Relaxed point defects in In3CuTe2P2 (Fmm2)

Each is one defect in a periodic cell, named by the atoms that it adds and removes. Nearby atoms may have rearranged, and its site needn't be the most stable one. Unless it was free, the lattice is the bulk crystal's, which may come from another functional.

One interstitial Te atom (Cu6In18P12Te13, charge -2), loosely relaxed in r2SCAN:
49
Lattice="-8.5136 4.2539 6.1719 -8.5136 4.2539 -6.1719 -8.5136 -8.5079 0" pbc="T T T"
Te -11.884 0.81 -5.783
In -9.653 2.436 -5.516
P -15.06 -4.304 -4.831
P -14.973 -0.012 -4.762
P -10.468 4.655 -4.659
P -10.809 -0.874 -4.172
In -8.522 0.29 -3.967
In -12.762 4.16 -3.742
In -12.798 -4.302 -3.646
Cu -16.953 -4.182 -3.569
In -17.22 -0.002 -3.634
Cu -13.054 -0.137 -3.529
Te -8.523 -2.153 -1.962
Te -21.279 -1.997 -1.997
Te -12.76 1.934 -1.922
Te -4.337 1.977 -1.888
Te -17.08 2.277 -1.876
Te -17.001 -2.219 -1.836
Te -12.922 -2.085 -1.812
Te -8.501 2.3 -1.823
In -14.917 6.386 -0.215
In -10.713 -6.201 -0.075
In -19.209 -2.27 -0.108
In -6.386 -2.174 -0.14
In -10.632 -2.067 -0.116
In -6.442 -6.389 0.023
In -19.122 1.819 0.048
In -14.887 2.112 -0.041
In -10.637 2.07 -0.005
In -14.947 -2.122 0.109
In -6.438 2.124 0.073
P -14.7 4.3 1.218
P -10.933 -4.118 1.345
P -10.794 4.209 1.334
P -19.027 -0.284 1.422
P -6.551 -0.074 1.357
P -15.082 0.031 1.423
P -10.569 -0.032 1.387
P -14.798 -4.253 1.454
Cu -12.785 4.394 2.349
Cu -8.55 -0.056 2.442
In -8.565 4.277 2.549
Cu -12.833 -4.176 2.562
Cu -17.06 0.033 2.556
In -12.819 0.095 2.622
Te -12.873 2.483 4.048
Te -8.591 1.996 4.145
Te -12.798 -2.251 4.325
Te -17.05 -1.952 4.276

One interstitial Te atom (Cu6In18P12Te13, charge -1, atomic moments summing to 0.6 μB), loosely relaxed in r2SCAN:
49
Lattice="-8.5136 4.2539 6.1719 -8.5136 4.2539 -6.1719 -8.5136 -8.5079 0" pbc="T T T"
Te -11.879 0.697 -5.814
In -9.677 2.433 -5.452
P -15.08 -4.292 -4.822
P -14.93 0.004 -4.782
P -10.511 4.649 -4.647
P -10.782 -0.93 -4.284
In -8.517 0.29 -3.9
In -12.808 -4.326 -3.657
In -12.794 4.239 -3.666
Cu -16.983 -4.163 -3.576
Cu -12.944 -0.144 -3.589
In -17.178 0.029 -3.613
Te -8.52 -2.152 -1.965
Te -21.284 -1.951 -1.965
Te -12.762 1.951 -1.935
Te -4.341 1.977 -1.88
Te -17.092 2.306 -1.875
Te -16.998 -2.207 -1.847
Te -12.89 -2.08 -1.845
Te -8.507 2.328 -1.816
In -14.921 6.389 -0.18
In -10.709 -6.214 -0.077
In -19.196 -2.305 -0.101
In -10.618 -2.061 -0.095
In -6.405 -2.13 -0.133
In -19.173 1.687 -0.053
In -6.44 -6.395 0.007
In -14.898 2.116 -0.047
In -10.644 2.077 -0.012
In -14.948 -2.105 0.087
In -6.441 2.127 0.067
P -14.713 4.29 1.236
P -10.888 -4.128 1.345
P -14.796 -4.243 1.431
P -19.019 -0.317 1.43
P -6.56 -0.052 1.383
P -15.087 0.038 1.415
P -10.573 -0.015 1.389
P -10.803 4.191 1.356
Cu -12.801 4.384 2.382
Cu -12.82 -4.18 2.517
Cu -8.564 -0.005 2.459
Cu -17.057 0.027 2.554
In -12.828 0.11 2.606
In -8.561 4.271 2.557
Te -12.842 2.473 4.095
Te -8.599 2.012 4.2
Te -12.832 -2.268 4.275
Te -17.053 -1.949 4.28

One interstitial In atom (Cu6In19P12Te12, charge +3), relaxed in r2SCAN:
49
Lattice="-8.5136 4.2539 6.1719 -8.5136 4.2539 -6.1719 -8.5136 -8.5079 0" pbc="T T T"
In -14.857 -1.786 -6.019
P -14.987 -4.258 -4.995
P -10.472 4.246 -4.796
P -10.846 0.014 -4.731
P -14.865 0.205 -4.584
Cu -16.939 -4.271 -3.803
In -12.738 -4.262 -3.657
In -12.757 4.165 -3.68
Cu -12.823 0.02 -3.606
In -17.19 0.058 -3.467
In -8.648 -0.059 -3.446
Te -16.995 -2.33 -1.933
Te -12.78 -1.991 -1.928
Te -12.803 1.979 -1.878
Te -4.258 1.994 -1.919
Te -8.479 2.331 -1.925
Te -17.054 2.384 -1.859
Te -8.578 -2.378 -1.817
Te -12.775 6.379 -1.825
In -10.64 2.107 -0.096
In -10.705 -6.379 0.03
In -19.082 -2.097 -0.034
In -14.875 -2.092 -0.046
In -10.715 -2.139 0.035
In -6.42 -2.074 -0.033
In -14.93 2.063 -0.015
In -6.372 2.095 -0.041
In -19.133 6.367 0.009
In -19.063 2.135 0.097
In -14.849 6.032 0.178
P -11.002 4.251 1.281
P -14.862 -4.249 1.384
P -18.955 -0.027 1.416
P -15.034 -0.03 1.41
P -10.468 0.028 1.372
P -6.525 0.021 1.388
P -10.948 -4.254 1.482
P -14.856 4.031 1.611
In -8.752 4.239 2.3
Cu -16.986 -0.039 2.548
Cu -8.496 0.042 2.497
In -12.742 0.079 2.503
Cu -12.829 4.218 2.608
Cu -12.943 -4.257 2.709
Te -17.007 -2.012 4.292
Te -8.453 2.011 4.265
Te -12.751 2.255 4.326
Te -12.729 -2.126 4.381
In -14.973 -4.247 4.474

One interstitial In atom (Cu6In19P12Te12, charge +1), relaxed in r2SCAN:
49
Lattice="-8.5136 4.2539 6.1719 -8.5136 4.2539 -6.1719 -8.5136 -8.5079 0" pbc="T T T"
P -10.333 4.288 -4.864
P -14.77 0.028 -4.788
P -10.809 0.025 -4.782
P -14.992 -4.111 -4.675
In -17.055 -0.046 -3.662
Cu -12.788 0.01 -3.683
In -12.552 4.286 -3.721
Cu -16.974 -4.204 -3.599
In -8.531 0.026 -3.612
In -12.719 -4.217 -3.518
Te -17.034 -2.246 -1.869
Te -8.536 -2.248 -1.906
Te -21.249 -1.885 -1.906
Te -12.773 -1.915 -1.881
Te -12.72 1.944 -1.907
Te -4.263 1.953 -1.915
Te -17.136 2.155 -1.861
Te -8.517 2.307 -1.91
In -14.948 4.265 -1.899
In -10.626 -6.351 -0.087
In -6.397 -2.141 -0.051
In -19.156 -2.07 -0.005
In -14.884 -2.141 -0.022
In -10.654 -2.106 -0.024
In -2.186 -2.118 -0.018
In -19.23 2.122 0.049
In -10.624 2.138 -0.018
In -6.389 2.168 -0.049
In -14.901 1.963 0.095
In -14.909 6.576 0.097
P -10.807 -4.252 1.344
P -6.452 0.014 1.338
P -14.765 -4.249 1.38
P -18.995 0.016 1.446
P -10.508 0.013 1.381
P -14.788 4.271 1.35
P -10.8 4.285 1.35
P -15.019 -0.105 1.5
Cu -8.516 -0.03 2.431
Cu -12.791 4.274 2.433
In -17.049 -4.177 2.507
Cu -12.772 -4.237 2.465
Cu -17.019 0.021 2.554
In -12.731 -0.012 2.637
Te -12.77 -2.305 4.289
Te -17.003 -1.948 4.266
Te -8.601 2.122 4.283
Te -12.79 2.326 4.251
In -14.886 -2.079 6.146

One interstitial In atom (Cu6In19P12Te12, charge +2, atomic moments summing to 0.7 μB), loosely relaxed in r2SCAN:
49
Lattice="-8.5136 4.2539 6.1719 -8.5136 4.2539 -6.1719 -8.5136 -8.5079 0" pbc="T T T"
In -14.88 -1.844 -6.022
P -15.001 -4.258 -4.927
P -10.489 4.245 -4.801
P -10.837 0.01 -4.712
P -14.827 0.184 -4.608
Cu -16.969 -4.267 -3.785
In -12.765 4.176 -3.671
In -12.762 -4.265 -3.626
Cu -12.806 0.017 -3.587
In -17.133 0.05 -3.493
In -8.618 -0.044 -3.466
Te -17.011 -2.319 -1.929
Te -12.78 -1.989 -1.903
Te -12.811 1.982 -1.874
Te -4.269 1.985 -1.898
Te -8.502 2.329 -1.916
Te -17.055 2.357 -1.854
Te -8.563 -2.352 -1.837
Te -21.264 -2.123 -1.842
In -10.656 2.115 -0.08
In -10.68 -6.375 0.014
In -19.097 -2.106 -0.025
In -14.898 -2.108 -0.032
In -10.688 -2.137 0.019
In -6.418 -2.079 -0.024
In -14.934 2.07 -0.007
In -6.394 2.103 -0.027
In -19.148 6.353 0.014
In -19.085 2.143 0.091
In -14.879 6.086 0.164
P -10.988 4.253 1.299
P -14.852 -4.252 1.393
P -10.864 -4.254 1.443
P -18.988 -0.02 1.413
P -15.046 -0.029 1.408
P -10.484 0.023 1.37
P -6.54 0.017 1.396
P -14.839 4.057 1.585
In -8.756 4.239 2.387
Cu -17.012 -0.023 2.526
Cu -8.517 0.02 2.499
In -12.755 0.069 2.514
Cu -12.844 -4.253 2.607
Cu -12.827 4.22 2.609
Te -17.041 -1.978 4.288
Te -8.504 1.971 4.278
Te -12.761 2.257 4.326
In -14.911 -4.247 4.401
Te -12.711 -2.122 4.366

P in place of one Cu atom (Cu5In18P13Te12, charge +4), loosely relaxed in r2SCAN:
48
Lattice="-8.5136 4.2539 6.1719 -8.5136 4.2539 -6.1719 -8.5136 -8.5079 0" pbc="T T T"
P -15.148 -4.259 -4.771
P -10.818 -0.056 -4.769
P -14.725 0.053 -4.767
P -10.397 4.254 -4.773
In -8.515 -0.134 -3.726
In -17.024 0.128 -3.716
Cu -12.769 -0.003 -3.633
P -8.513 4.251 -3.553
In -12.817 4.282 -3.454
In -12.724 -4.288 -3.445
Te -8.493 2.214 -1.96
Te -8.5 -2.259 -1.866
Te -17.053 -2.199 -1.942
Te -21.323 -1.898 -1.851
Te -12.795 -1.945 -1.897
Te -12.753 1.946 -1.898
Te -17.047 2.269 -1.869
Te -4.223 1.894 -1.845
In -6.437 -6.246 -0.051
In -19.118 6.242 -0.05
In -10.564 -6.248 -0.035
In -19.256 -2.167 0.048
In -14.837 -2.14 0.046
In -10.655 -2.102 -0.034
In -6.339 -2.101 -0.04
In -19.205 2.095 -0.041
In -14.892 2.098 -0.036
In -10.71 2.144 0.042
In -14.976 6.24 -0.039
In -6.283 2.164 0.052
P -14.768 -4.245 1.428
P -10.821 -4.203 1.416
P -19.035 -0.011 1.386
P -15.081 0.007 1.404
P -10.468 -0.003 1.398
P -6.516 0.009 1.388
P -14.719 4.199 1.415
P -10.775 4.246 1.429
Cu -12.787 -4.23 2.529
Cu -17.065 0.046 2.525
Cu -8.485 -0.04 2.526
Cu -12.751 4.224 2.528
In -17.027 -4.252 2.598
In -12.773 0.001 2.582
Te -17.031 -1.937 4.248
Te -12.816 -2.298 4.295
Te -8.524 1.944 4.253
Te -12.735 2.299 4.294

P in place of one Cu atom (Cu5In18P13Te12, charge +2), loosely relaxed in r2SCAN:
48
Lattice="-8.5136 4.2539 6.1719 -8.5136 4.2539 -6.1719 -8.5136 -8.5079 0" pbc="T T T"
P -15.071 -4.392 -4.975
P -10.419 4.141 -4.96
P -10.815 -0.058 -4.774
P -14.781 -0.026 -4.721
P -16.99 -4.179 -3.752
In -8.514 -0.069 -3.701
Cu -12.78 -0.028 -3.654
In -12.706 4.243 -3.556
In -12.867 -4.232 -3.463
In -17.035 0.003 -3.501
Te -8.493 2.309 -2.029
Te -8.515 -2.228 -1.85
Te -21.221 -1.969 -1.898
Te -12.766 1.948 -1.915
Te -4.248 1.93 -1.867
Te -17.045 2.323 -1.871
Te -12.831 -1.935 -1.834
Te -17.068 -2.051 -1.543
In -14.888 6.168 -0.162
In -10.578 -6.294 -0.044
In -6.38 -2.158 0.024
In -10.653 -2.134 0
In -19.19 2.083 -0.021
In -14.903 2.074 -0.025
In -10.686 2.178 -0.012
In -6.326 2.173 0.026
In -14.862 -2.063 0.142
In -19.248 -2.069 0.16
P -10.775 -4.251 1.443
P -14.757 -4.242 1.436
P -10.465 0.021 1.365
P -6.478 0.006 1.384
P -14.729 4.193 1.39
P -10.793 4.254 1.437
P -15.044 0.05 1.495
P -19.128 0.053 1.505
Cu -12.768 -4.269 2.52
Cu -8.474 -0.034 2.469
Cu -17.083 0.089 2.539
Cu -12.772 4.223 2.527
In -17.03 -4.244 2.585
In -12.737 0.043 2.602
Te -17.031 -1.925 4.235
Te -8.514 1.939 4.207
Te -12.794 -2.297 4.277
Te -12.786 2.297 4.313
In -10.622 1.94 6.048
In -14.94 -2.056 6.11

P in place of one Cu atom (Cu5In18P13Te12, charge +3, atomic moments summing to 0.6 μB), loosely relaxed in r2SCAN:
48
Lattice="-8.5136 4.2539 6.1719 -8.5136 4.2539 -6.1719 -8.5136 -8.5079 0" pbc="T T T"
P -15.123 -4.284 -4.842
P -10.809 -0.051 -4.766
P -14.742 0.038 -4.759
P -10.421 4.232 -4.846
In -8.512 -0.132 -3.691
In -17.028 0.12 -3.659
P -17.025 -4.252 -3.583
Cu -12.771 -0.006 -3.647
In -12.784 -4.267 -3.47
In -12.766 4.265 -3.49
Te -8.509 -2.289 -1.862
Te -21.299 -1.922 -1.868
Te -12.795 -1.941 -1.885
Te -12.754 1.945 -1.896
Te -4.238 1.917 -1.856
Te -8.492 2.155 -1.906
Te -17.044 2.305 -1.865
Te -17.048 -2.093 -1.809
In -6.437 -6.262 -0.054
In -19.115 6.238 -0.068
In -14.952 6.233 -0.067
In -10.577 -6.26 -0.046
In -10.652 -2.107 -0.025
In -6.354 -2.109 -0.025
In -19.195 2.094 -0.03
In -14.894 2.098 -0.031
In -10.694 2.137 0.033
In -6.305 2.151 0.05
In -19.243 -2.138 0.058
In -14.844 -2.118 0.058
P -14.765 -4.245 1.421
P -10.811 -4.214 1.419
P -19.069 0.001 1.415
P -15.065 0.015 1.421
P -10.48 -0.002 1.401
P -6.494 0.003 1.403
P -14.725 4.204 1.413
P -10.777 4.249 1.419
Cu -12.784 -4.24 2.522
Cu -17.068 0.044 2.507
Cu -8.486 -0.036 2.504
Cu -12.752 4.236 2.522
In -17.027 -4.252 2.586
In -12.771 0.005 2.596
Te -17.033 -1.939 4.239
Te -8.515 1.949 4.237
Te -12.809 -2.301 4.296
Te -12.745 2.305 4.296

P in place of one Cu atom (Cu5In18P13Te12, charge +1, atomic moments summing to 0.5 μB), relaxed in r2SCAN:
48
Lattice="-8.5136 4.2539 6.1719 -8.5136 4.2539 -6.1719 -8.5136 -8.5079 0" pbc="T T T"
P -15.077 -4.262 -5.005
P -10.495 4.245 -4.998
P -10.757 -0.056 -4.708
P -14.744 -0.045 -4.725
P -17.046 -3.367 -4.496
Cu -12.752 -0.022 -3.634
In -12.876 -4.215 -3.467
In -17.019 -0.138 -3.543
In -8.507 0.005 -3.479
In -12.719 4.254 -3.475
Te -12.742 1.943 -1.858
Te -4.327 1.937 -1.911
Te -17.026 2.21 -1.877
Te -8.491 2.355 -1.905
Te -8.511 -2.287 -1.811
Te -21.254 -1.953 -1.821
Te -12.816 -1.943 -1.804
Te -17.051 -2.284 -1.671
In -10.659 -6.26 -0.142
In -19.121 6.202 -0.052
In -14.928 6.196 -0.056
In -10.647 -2.143 0.049
In -19.141 2.101 0.014
In -14.906 2.087 -0.004
In -10.575 2.101 -0.017
In -6.43 2.098 0.015
In -6.381 -2.157 0.072
In -14.897 -2.131 0.141
In -19.188 -2.139 0.155
P -10.781 -4.282 1.437
P -10.463 -0.004 1.416
P -6.462 -0.016 1.446
P -14.779 4.182 1.45
P -10.797 4.185 1.445
P -14.748 -4.308 1.45
P -19.123 0.023 1.477
P -15.054 0.023 1.472
Cu -12.761 -4.285 2.535
Cu -8.469 -0.079 2.531
Cu -17.085 0.064 2.519
Cu -12.784 4.194 2.528
In -12.741 0.04 2.594
In -8.516 4.215 2.585
Te -17.043 -1.947 4.185
Te -12.723 -2.273 4.254
Te -8.512 1.906 4.259
Te -12.779 2.277 4.355
In -14.897 -2.009 6.02

P in place of one In atom (Cu6In17P13Te12, charge +2), relaxed in r2SCAN:
48
Lattice="-8.5136 4.2539 6.1719 -8.5136 4.2539 -6.1719 -8.5136 -8.5079 0" pbc="T T T"
P -15.013 -3.974 -4.897
P -14.784 -0.283 -4.892
P -10.766 -0.012 -4.784
P -10.519 4.26 -4.785
Cu -16.988 -4.162 -3.755
Cu -12.806 -0.103 -3.757
In -12.711 -4.146 -3.567
In -17.083 -0.11 -3.572
In -8.506 0.024 -3.574
In -12.778 4.228 -3.576
Te -8.531 -2.275 -1.872
Te -21.282 -1.979 -1.875
Te -12.807 1.909 -1.949
Te -4.254 2.015 -1.946
Te -17.048 2.242 -1.947
Te -8.483 2.344 -1.945
Te -17.03 -2.32 -1.845
Te -12.772 -1.933 -1.849
In -6.366 -2.211 -0.05
In -10.644 2.123 -0.055
In -14.924 6.458 -0.054
In -19.171 -2.162 0.012
In -14.898 -2.127 0.022
In -10.637 -2.101 0.016
P -23.409 2.119 0.003
In -6.383 2.086 -0.026
In -14.908 2.169 -0.03
In -10.719 -6.345 0.05
In -19.083 2.08 0.056
P -14.76 -4.272 1.401
P -10.845 -4.202 1.45
P -6.525 -0.072 1.385
P -15.044 0.021 1.399
P -10.495 0.016 1.415
P -10.796 4.231 1.411
P -14.764 4.325 1.385
P -18.956 -0.064 1.454
Cu -8.496 -0.019 2.502
Cu -12.788 4.271 2.501
Cu -12.821 -4.218 2.598
Cu -16.976 -0.05 2.604
In -12.781 0.038 2.575
In -8.509 4.211 2.573
Te -8.524 1.951 4.281
Te -12.768 2.305 4.28
Te -16.915 -1.972 4.446
Te -12.905 -2.28 4.455
In -10.643 2.123 6.157

P in place of one In atom (Cu6In17P13Te12, charge +1, atomic moments summing to 0.6 μB), loosely relaxed in r2SCAN:
48
Lattice="-8.5136 4.2539 6.1719 -8.5136 4.2539 -6.1719 -8.5136 -8.5079 0" pbc="T T T"
P -14.909 -2.131 -6.135
P -14.982 -3.986 -4.832
P -14.74 -0.271 -4.823
P -10.769 -0.007 -4.787
P -10.5 4.266 -4.794
Cu -16.985 -4.159 -3.732
Cu -12.768 -0.092 -3.695
In -17.056 -0.103 -3.58
In -8.51 0.02 -3.574
In -12.764 4.232 -3.589
In -12.711 -4.176 -3.548
Te -8.518 -2.277 -1.87
Te -21.285 -1.985 -1.874
Te -12.807 1.931 -1.929
Te -4.275 1.998 -1.925
Te -17.037 2.24 -1.939
Te -8.495 2.336 -1.931
Te -17.034 -2.308 -1.835
Te -12.762 -1.953 -1.827
In -10.67 -6.361 -0.014
In -6.358 -2.252 -0.019
In -19.176 -2.149 0.022
In -14.9 -2.13 0.038
In -10.624 -2.122 0.03
In -19.135 2.106 0.008
In -10.654 2.118 -0.046
In -6.393 2.083 -0.017
In -14.912 2.176 -0.024
In -14.922 6.497 -0.024
P -14.77 -4.282 1.409
P -10.825 -4.244 1.435
P -6.52 -0.081 1.383
P -18.983 -0.018 1.417
P -15.032 0.033 1.398
P -10.5 0.009 1.415
P -10.803 4.226 1.397
P -14.771 4.333 1.382
Cu -16.999 0.001 2.542
Cu -8.496 -0.027 2.497
Cu -12.792 4.273 2.495
Cu -12.809 -4.245 2.576
In -12.776 0.01 2.604
In -8.533 4.239 2.582
Te -17.046 -1.96 4.272
Te -8.514 1.957 4.28
Te -12.773 2.301 4.284
Te -12.869 -2.292 4.399
In -10.638 2.128 6.155

Te in place of one P atom (Cu6In18P11Te13, charge +1), relaxed in r2SCAN:
48
Lattice="-8.5136 4.2539 6.1719 -8.5136 4.2539 -6.1719 -8.5136 -8.5079 0" pbc="T T T"
Te -15.033 -4.248 -4.788
P -10.79 -0.001 -4.77
P -10.562 4.242 -4.777
P -14.757 0.084 -4.746
Cu -12.764 0.019 -3.658
In -17.041 0.023 -3.585
In -8.526 -0.02 -3.588
In -12.804 4.241 -3.589
Cu -8.755 4.266 -3.462
In -12.505 -4.249 -3.412
Te -8.517 -2.293 -1.886
Te -17.036 -2.236 -1.853
Te -21.255 -1.97 -1.905
Te -12.767 -1.924 -1.869
Te -4.253 1.933 -1.864
Te -12.778 1.974 -1.88
Te -17.022 2.297 -1.883
Te -8.53 2.251 -1.866
In -14.893 6.104 -0.176
In -10.647 -6.384 0.027
In -19.159 -2.141 0.016
In -14.893 -2.143 0.007
In -10.633 -2.116 -0.003
In -6.397 -2.068 -0.012
In -2.154 -2.136 -0.003
In -19.147 2.147 -0.015
In -14.901 2.068 -0.007
In -10.657 2.122 0
In -6.398 2.138 0
P -14.755 -4.258 1.402
P -10.79 -4.244 1.401
P -18.93 0.012 1.363
P -15.011 -0.029 1.41
P -10.494 0.002 1.396
P -6.548 0.028 1.409
P -14.752 4.176 1.43
P -10.778 4.248 1.407
Cu -12.773 -4.266 2.503
Cu -16.982 0.002 2.514
Cu -8.523 -0.013 2.513
Cu -12.755 4.236 2.514
In -17.015 -4.257 2.574
In -12.745 0.005 2.573
Te -12.741 -2.287 4.259
Te -17.082 -1.962 4.26
Te -8.567 1.959 4.257
Te -12.783 2.281 4.286
In -14.886 -1.845 5.992

Te in place of one Cu atom (Cu5In18P12Te13, charge +3), loosely relaxed in r2SCAN:
48
Lattice="-8.5136 4.2539 6.1719 -8.5136 4.2539 -6.1719 -8.5136 -8.5079 0" pbc="T T T"
P -14.874 -4.264 -5.025
P -10.662 4.239 -5.033
P -10.81 -0.055 -4.772
P -14.741 0.039 -4.76
In -8.512 -0.173 -3.702
Cu -12.769 -0.004 -3.658
In -17.029 0.151 -3.665
Te -17.026 -4.242 -3.555
In -12.735 -4.219 -3.487
In -12.814 4.226 -3.514
Te -8.517 -2.328 -1.859
Te -21.254 -1.962 -1.9
Te -12.798 -1.925 -1.875
Te -12.751 1.936 -1.892
Te -4.286 1.959 -1.897
Te -17.036 2.344 -1.863
Te -8.514 1.893 -1.685
Te -17.03 -1.859 -1.619
In -10.638 -6.219 -0.114
In -14.901 6.204 -0.123
In -10.653 -2.09 -0.021
In -6.372 -2.107 -0.019
In -19.179 2.087 -0.031
In -14.893 2.081 -0.033
In -19.264 -2.13 0.104
In -14.791 -2.119 0.111
In -10.749 2.128 0.091
In -6.285 2.134 0.091
P -14.755 -4.257 1.445
P -10.805 -4.212 1.405
P -19.035 0.012 1.435
P -15.04 0.016 1.445
P -10.497 -0.005 1.432
P -6.526 -0.009 1.421
P -14.731 4.201 1.395
P -10.791 4.253 1.445
Cu -12.766 -4.261 2.523
Cu -17.037 0.024 2.517
Cu -8.508 -0.019 2.515
Cu -12.774 4.249 2.524
In -12.768 0.014 2.611
In -8.515 4.255 2.584
Te -17.029 -1.951 4.238
Te -8.519 1.959 4.24
Te -12.769 -2.299 4.265
Te -12.786 2.308 4.278
In -10.653 1.944 6.047
In -14.897 -1.961 6.056

Te in place of one Cu atom (Cu5In18P12Te13, charge +1), relaxed in r2SCAN:
48
Lattice="-8.5136 4.2539 6.1719 -8.5136 4.2539 -6.1719 -8.5136 -8.5079 0" pbc="T T T"
P -14.782 0.045 -4.713
P -10.806 0.016 -4.746
Te -8.524 3.683 -4.093
Cu -12.784 0.008 -3.644
In -8.516 0.047 -3.603
In -12.789 -4.181 -3.516
In -17.032 -0.042 -3.485
In -12.714 4.203 -3.525
Te -8.524 -2.262 -1.868
Te -21.168 -1.98 -1.945
Te -4.336 2.021 -1.894
Te -17.036 2.293 -1.853
Te -12.806 -1.921 -1.843
Te -12.717 1.953 -1.838
Te -17.049 -2.27 -1.734
Te -8.477 1.991 -1.5
In -14.825 6.215 -0.178
In -10.675 -6.163 -0.128
In -10.633 -2.073 0.007
In -6.412 -2.096 0.023
In -19.157 2.137 0.034
In -14.893 2.12 0
In -19.148 -2.067 0.084
In -14.924 -2.087 0.053
In -6.272 2.137 0.198
In -10.715 2.15 0.165
P -2.263 0.006 0.934
P -23.287 -0.002 0.987
P -10.76 -4.193 1.435
P -15.069 0.026 1.426
P -14.75 4.253 1.408
P -14.735 -4.192 1.475
P -19.047 0.048 1.469
P -10.524 -0.002 1.477
P -6.473 -0.026 1.5
P -10.804 4.315 1.474
Cu -12.736 -4.228 2.534
Cu -8.505 -0.033 2.529
Cu -17.043 0.051 2.544
Cu -12.792 4.287 2.545
In -17.025 -4.238 2.59
In -12.813 -0.025 2.593
Te -8.507 1.958 4.23
Te -12.869 2.274 4.233
Te -12.744 -2.27 4.304
Te -17.032 -1.929 4.256
In -10.705 1.957 5.983
In -14.891 -1.928 6.074

Te in place of one In atom (Cu6In17P12Te13, charge +1), relaxed in r2SCAN:
48
Lattice="-8.5136 4.2539 6.1719 -8.5136 4.2539 -6.1719 -8.5136 -8.5079 0" pbc="T T T"
Te -14.91 -2.144 -6.156
P -10.776 0.006 -4.769
P -10.504 4.253 -4.779
P -15.024 -4.25 -4.63
P -14.745 -0.016 -4.627
Cu -17.062 -4.235 -3.615
Cu -12.721 -0.018 -3.601
In -8.508 -0.001 -3.579
In -12.773 4.253 -3.589
In -12.694 -4.253 -3.496
In -17.086 -0.018 -3.512
Te -8.512 -2.287 -1.873
Te -21.288 -1.968 -1.878
Te -4.285 1.934 -1.889
Te -12.788 1.975 -1.899
Te -17.022 2.308 -1.897
Te -8.514 2.287 -1.9
Te -17.038 -2.288 -1.844
Te -12.764 -1.965 -1.844
In -10.652 -6.405 -0.025
In -19.173 -2.151 0.012
In -6.378 -2.167 0.003
In -14.899 -2.131 0.026
In -10.628 -2.114 0.012
In -19.15 2.15 -0.007
In -10.652 2.124 -0.032
In -6.403 2.095 -0.02
In -14.901 2.158 -0.024
In -14.905 6.406 -0.005
P -14.764 -4.284 1.386
P -10.776 -4.267 1.374
P -19.025 0.008 1.37
P -15.039 0.03 1.378
P -10.499 0.018 1.395
P -6.535 -0.026 1.405
P -10.795 4.227 1.39
P -14.758 4.274 1.404
Cu -12.762 -4.321 2.466
Cu -8.518 0.009 2.506
Cu -17.034 0.073 2.455
Cu -12.772 4.234 2.503
In -12.776 0.033 2.559
In -8.522 4.223 2.554
Te -12.585 -2.325 4.116
Te -17.256 -1.924 4.074
Te -8.513 1.979 4.297
Te -12.779 2.277 4.298
In -10.643 2.126 6.164

Cu in place of one P atom (Cu7In18P11Te12, charge +2), relaxed in r2SCAN:
48
Lattice="-8.5136 4.2539 6.1719 -8.5136 4.2539 -6.1719 -8.5136 -8.5079 0" pbc="T T T"
Cu -16.698 -4.287 -5.644
P -10.483 4.241 -4.937
P -14.755 -0.12 -4.785
P -10.786 0.002 -4.777
Cu -12.773 0 -3.695
In -17.014 -0.009 -3.608
In -8.509 0.01 -3.613
In -12.76 4.264 -3.535
Cu -9.033 4.222 -3.276
In -12.05 -4.223 -3.196
Te -17.007 -2.26 -1.873
Te -8.507 -2.266 -1.898
Te -21.318 -1.926 -1.875
Te -12.746 -1.906 -1.872
Te -12.749 1.959 -1.912
Te -4.27 1.954 -1.913
Te -16.994 2.283 -1.924
Te -8.501 2.225 -1.835
In -10.629 -6.298 -0.053
In -19.133 2.186 -0.066
In -19.181 -2.181 -0.048
In -6.359 -2.226 -0.023
In -14.882 -2.146 0.029
In -10.587 -2.093 0.036
In -10.663 2.105 0.009
In -14.869 2.2 -0.035
In -6.366 2.15 0.036
In -15.007 6.525 -0.002
In -23.486 1.905 0.057
P -18.813 0.003 1.246
P -14.944 0.037 1.346
P -6.45 -0.045 1.337
P -14.748 -4.249 1.439
P -10.786 -4.233 1.41
P -10.803 4.246 1.373
P -14.767 4.355 1.374
P -10.457 0.014 1.452
Cu -12.754 -4.232 2.529
Cu -8.418 -0.054 2.462
Cu -16.909 0.063 2.476
Cu -12.785 4.278 2.455
In -8.545 4.263 2.548
In -12.738 -0.026 2.63
Te -17.02 -1.95 4.231
Te -8.559 1.957 4.213
Te -12.816 2.313 4.229
Te -12.795 -2.318 4.338
In -10.707 2.046 6.069

Cu in place of one P atom (Cu7In18P11Te12, charge -2), loosely relaxed in r2SCAN:
48
Lattice="-8.5136 4.2539 6.1719 -8.5136 4.2539 -6.1719 -8.5136 -8.5079 0" pbc="T T T"
Cu -16.807 -4.242 -5.739
In -14.886 -2.471 -5.626
P -10.57 4.26 -4.963
P -14.709 0.033 -4.788
P -10.761 -0.033 -4.782
In -12.91 -4.252 -4.085
In -8.471 -0.067 -3.628
Cu -12.74 -0.01 -3.636
In -16.965 0.06 -3.645
In -12.777 4.322 -3.541
Cu -9.025 4.231 -3.366
Te -12.726 -2.064 -1.953
Te -4.237 2.08 -1.971
Te -16.986 -2.25 -1.919
Te -8.481 -2.315 -1.881
Te -12.722 1.985 -1.897
Te -8.504 2.228 -1.871
Te -16.986 2.32 -1.908
Te -21.356 -1.971 -1.8
In -10.623 -6.278 -0.137
In -19.142 2.087 -0.055
In -14.799 -2.167 -0.041
In -19.135 -2.093 -0.04
In -10.661 -2.138 -0.038
In -6.328 -2.127 -0.017
In -14.858 2.124 -0.003
In -10.643 2.134 0.045
In -6.282 2.175 -0.039
In -14.889 6.733 0.516
P -6.477 0.036 1.342
P -14.73 -4.251 1.421
P -10.765 -4.246 1.416
P -18.893 -0.002 1.373
P -14.947 -0.038 1.36
P -10.471 -0.024 1.397
P -14.737 4.238 1.38
P -10.765 4.288 1.39
Cu -8.462 0.018 2.447
Cu -16.916 -0.02 2.466
Cu -12.76 4.28 2.516
Cu -12.732 -4.266 2.575
In -17.024 -4.237 2.615
In -12.726 -0.084 2.628
Te -12.74 2.278 4.245
Te -16.924 -1.95 4.286
Te -8.422 1.962 4.259
Te -12.86 -2.298 4.384
In -10.593 2.022 6.066
